Relaxed structures from a DFT study of Ti substituting for Mo at the (112)[1-10] symmetric tilt grain boundary in C11b MoSi2

They can include metastable forms and reference structures, such as a clean host or a free molecule. Learned potentials proposed many of the starting structures, and made any amorphous part.

A bicrystal and its third vector (Mo55Si112Ti), relaxed in r2SCAN:
168
Lattice="9.056 0 0 4.528 9.0347 0 0 0 28.2217" pbc="T T T"
Mo 1.132 0.517 0
Mo 5.66 0.517 0
Mo 5.66 5.034 0
Mo 10.188 5.034 0
Si 3.396 4.016 1.131
Si 7.924 4.016 1.131
Si 7.924 8.533 1.131
Si 12.452 8.533 1.13
Si 5.66 2.735 1.343
Si 10.188 2.735 1.343
Si 5.66 7.252 1.343
Si 10.188 7.252 1.343
Mo 3.396 1.694 2.198
Mo 7.924 1.694 2.198
Mo 3.396 6.211 2.198
Mo 7.924 6.211 2.198
Si 1.132 0.558 2.747
Si 5.66 0.558 2.747
Si 5.66 5.075 2.747
Si 10.188 5.075 2.747
Si 3.396 3.956 3.556
Si 7.923 3.956 3.556
Si 7.924 8.473 3.556
Si 12.451 8.473 3.555
Mo 5.659 2.819 4.086
Mo 10.188 2.819 4.086
Mo 5.659 7.336 4.086
Mo 10.187 7.336 4.086
Si 3.395 1.698 4.744
Si 7.923 1.698 4.744
Si 3.395 6.216 4.744
Si 7.923 6.216 4.744
Si 1.131 0.55 5.413
Si 5.659 0.55 5.413
Si 5.659 5.067 5.413
Si 10.187 5.067 5.413
Mo 3.395 3.95 6.083
Mo 7.923 3.949 6.083
Mo 7.923 8.467 6.083
Mo 12.451 8.467 6.082
Si 5.659 2.827 6.705
Si 10.187 2.827 6.705
Si 5.659 7.345 6.705
Si 10.187 7.345 6.705
Si 3.395 1.682 7.401
Si 7.923 1.681 7.399
Si 3.395 6.2 7.396
Si 7.923 6.199 7.398
Mo 1.132 0.558 8.006
Mo 5.658 0.558 8.006
Mo 5.66 5.075 8.004
Mo 10.186 5.075 8.004
Si 3.395 3.96 8.697
Si 7.923 3.96 8.695
Si 7.923 8.476 8.694
Si 12.451 8.477 8.693
Si 5.658 2.809 9.356
Si 10.188 2.809 9.356
Si 5.659 7.327 9.357
Si 10.186 7.327 9.357
Mo 3.395 1.683 9.999
Mo 7.923 1.685 9.997
Mo 3.395 6.206 9.983
Mo 7.923 6.207 10.001
Si 1.13 0.551 10.552
Si 5.659 0.551 10.552
Si 5.66 5.07 10.552
Si 10.185 5.071 10.552
Si 3.394 3.956 11.361
Si 7.923 3.954 11.366
Si 7.922 8.469 11.37
Si 12.45 8.459 11.365
Mo 5.666 2.806 11.881
Mo 10.179 2.806 11.881
Mo 5.658 7.328 11.895
Mo 10.187 7.328 11.895
Si 3.394 1.781 12.792
Si 7.922 1.769 12.762
Si 3.394 6.284 12.763
Si 7.922 6.272 12.765
Si 1.137 0.492 12.977
Si 5.65 0.492 12.977
Si 5.659 4.996 12.988
Si 10.185 4.997 12.988
Ti 3.394 3.986 14.111
Mo 7.922 3.977 14.111
Mo 7.922 8.476 14.111
Mo 12.45 8.513 14.111
Si 1.138 0.492 15.245
Si 5.651 0.492 15.245
Si 5.66 4.997 15.234
Si 10.185 4.997 15.234
Si 3.395 1.78 15.43
Si 7.923 1.769 15.46
Si 3.395 6.284 15.459
Si 7.923 6.272 15.457
Mo 5.666 2.806 16.341
Mo 10.18 2.806 16.341
Mo 5.658 7.328 16.327
Mo 10.187 7.328 16.327
Si 3.395 3.956 16.861
Si 7.923 3.954 16.856
Si 7.923 8.468 16.852
Si 12.451 8.459 16.857
Si 1.131 0.551 17.67
Si 5.66 0.551 17.67
Si 5.661 5.07 17.67
Si 10.186 5.071 17.67
Mo 3.395 1.683 18.223
Mo 7.923 1.684 18.225
Mo 3.395 6.206 18.238
Mo 7.923 6.207 18.221
Si 5.658 2.809 18.866
Si 10.188 2.809 18.866
Si 5.66 7.327 18.865
Si 10.187 7.327 18.865
Si 3.395 3.96 19.525
Si 7.923 3.96 19.526
Si 7.923 8.476 19.528
Si 12.451 8.477 19.528
Mo 1.132 0.558 20.216
Mo 5.658 0.558 20.216
Mo 5.661 5.075 20.218
Mo 10.186 5.075 20.218
Si 3.396 1.682 20.821
Si 7.923 1.682 20.823
Si 3.396 6.2 20.825
Si 7.924 6.199 20.823
Si 5.659 2.827 21.516
Si 10.188 2.827 21.516
Si 5.66 7.345 21.517
Si 10.187 7.345 21.517
Mo 3.396 3.949 22.139
Mo 7.923 3.949 22.139
Mo 7.924 8.467 22.138
Mo 12.451 8.467 22.14
Si 1.131 0.55 22.808
Si 5.66 0.55 22.808
Si 5.66 5.067 22.809
Si 10.187 5.067 22.809
Si 3.396 1.698 23.478
Si 7.924 1.698 23.478
Si 3.396 6.216 23.478
Si 7.924 6.216 23.477
Mo 5.66 2.819 24.135
Mo 10.188 2.819 24.135
Mo 5.66 7.336 24.135
Mo 10.188 7.336 24.135
Si 3.396 3.956 24.666
Si 7.924 3.956 24.666
Si 7.924 8.473 24.666
Si 12.452 8.473 24.666
Si 1.132 0.558 25.474
Si 5.66 0.558 25.474
Si 5.66 5.075 25.474
Si 10.188 5.075 25.474
Mo 3.396 1.694 26.024
Mo 7.924 1.694 26.024
Mo 3.396 6.211 26.024
Mo 7.924 6.211 26.024
Si 5.66 2.735 26.879
Si 10.188 2.735 26.879
Si 5.66 7.252 26.879
Si 10.188 7.252 26.879
Si 3.396 4.016 27.091
Si 7.924 4.016 27.091
Si 7.924 8.533 27.091
Si 12.452 8.533 27.091

A bicrystal and its third vector (Mo27Si56Ti), relaxed in r2SCAN:
84
Lattice="4.528 4.5174 0.0006 -4.528 4.5174 -0.0003 0.003 0.001 28.2528" pbc="T T T"
Mo -3.396 5.043 0.001
Mo 1.132 5.043 0.001
Si -1.132 4.025 1.132
Si 3.396 4.025 1.133
Si 1.132 2.743 1.346
Si 1.132 7.26 1.346
Mo -1.132 1.703 2.198
Mo -1.132 6.22 2.199
Si -3.396 5.083 2.75
Si 1.132 5.083 2.75
Si -1.132 3.964 3.557
Si 3.396 3.964 3.559
Mo 1.132 2.827 4.087
Mo 1.132 7.344 4.087
Si -1.132 1.706 4.745
Si -1.132 6.223 4.746
Si -3.396 5.076 5.415
Si 1.132 5.076 5.415
Mo -1.132 3.957 6.082
Mo 3.396 3.957 6.083
Si 1.133 2.833 6.709
Si 1.131 7.351 6.709
Si -1.132 1.69 7.397
Si -1.132 6.206 7.403
Mo -3.396 5.081 8.004
Mo 1.133 5.081 8.004
Si -1.132 3.963 8.702
Si 3.396 3.965 8.705
Si 1.134 2.814 9.358
Si 1.13 7.331 9.357
Mo -1.131 1.69 9.984
Mo -1.132 6.205 9.995
Si -3.393 5.07 10.563
Si 1.129 5.07 10.563
Si -1.13 3.956 11.391
Si 3.397 3.952 11.369
Mo 1.13 2.804 11.879
Mo 1.137 7.321 11.879
Si -1.13 1.761 12.771
Si -1.13 6.28 12.798
Si -3.384 4.998 13.001
Si 1.127 4.998 13.002
Mo -1.127 3.962 14.127
Ti 3.4 3.975 14.128
Si -3.383 4.999 15.254
Si 1.129 4.998 15.254
Si -1.127 1.761 15.484
Si -1.127 6.281 15.457
Mo 1.134 2.805 16.376
Mo 1.142 7.322 16.376
Si -1.126 3.957 16.863
Si 3.402 3.953 16.887
Si -3.387 5.072 17.692
Si 1.135 5.072 17.692
Mo -1.126 1.692 18.27
Mo -1.126 6.206 18.26
Si 1.14 2.815 18.898
Si 1.136 7.333 18.898
Si -1.126 3.965 19.552
Si 3.402 3.967 19.551
Mo -3.39 5.083 20.252
Mo 1.139 5.083 20.252
Si -1.126 1.692 20.857
Si -1.126 6.208 20.852
Si 1.139 2.835 21.547
Si 1.137 7.352 21.547
Mo -1.126 3.959 22.172
Mo 3.402 3.959 22.172
Si -3.39 5.077 22.84
Si 1.138 5.078 22.84
Si -1.126 1.708 23.509
Si -1.126 6.225 23.509
Mo 1.138 2.829 24.169
Mo 1.138 7.346 24.169
Si -1.126 3.966 24.697
Si 3.402 3.966 24.697
Si -3.39 5.085 25.505
Si 1.138 5.085 25.505
Mo -1.126 1.705 26.056
Mo -1.126 6.222 26.056
Si 1.138 2.745 26.91
Si 1.138 7.262 26.91
Si -1.126 4.026 27.122
Si 3.403 4.026 27.123

A bicrystal and its third vector (Mo13Si28Ti), relaxed in r2SCAN:
{"group": "P2", "cell": {"a": 4.528, "b": 4.517, "c": 28.333, "beta": 90.0}, "sites": [["Mo", "1a", 0, 0.1167, 0], ["Mo", "2e", 0.0001, 0.6207, 0.4188], ["Mo", "2e", 0.0001, 0.626, 0.1442], ["Mo", "2e", 0.0001, 0.1251, 0.2824], ["Mo", "2e", 0.4999, 0.3733, 0.6473], ["Mo", "2e", 0.4999, 0.8764, 0.7853], ["Mo", "2e", 0.4999, 0.377, 0.9225], ["Si", "2e", 0, 0.6074, 0.0474], ["Si", "2e", 0, 0.11, 0.5402], ["Si", "2e", 0.0001, 0.1255, 0.097], ["Si", "2e", 0.0001, 0.1238, 0.1911], ["Si", "2e", 0.0001, 0.623, 0.3301], ["Si", "2e", 0.0001, 0.6275, 0.2367], ["Si", "2e", 0.0002, 0.122, 0.3732], ["Si", "2e", 0.4999, 0.374, 0.739], ["Si", "2e", 0.4999, 0.8776, 0.8745], ["Si", "2e", 0.4999, 0.8778, 0.6927], ["Si", "2e", 0.4999, 0.3777, 0.8326], ["Si", "2e", 0.4999, 0.8734, 0.5986], ["Si", "2e", 0.4999, 0.3867, 0.5489], ["Si", "2e", 0.5, 0.891, 0.0399], ["Ti", "1d", 0.5, 0.87, 0.5]]}
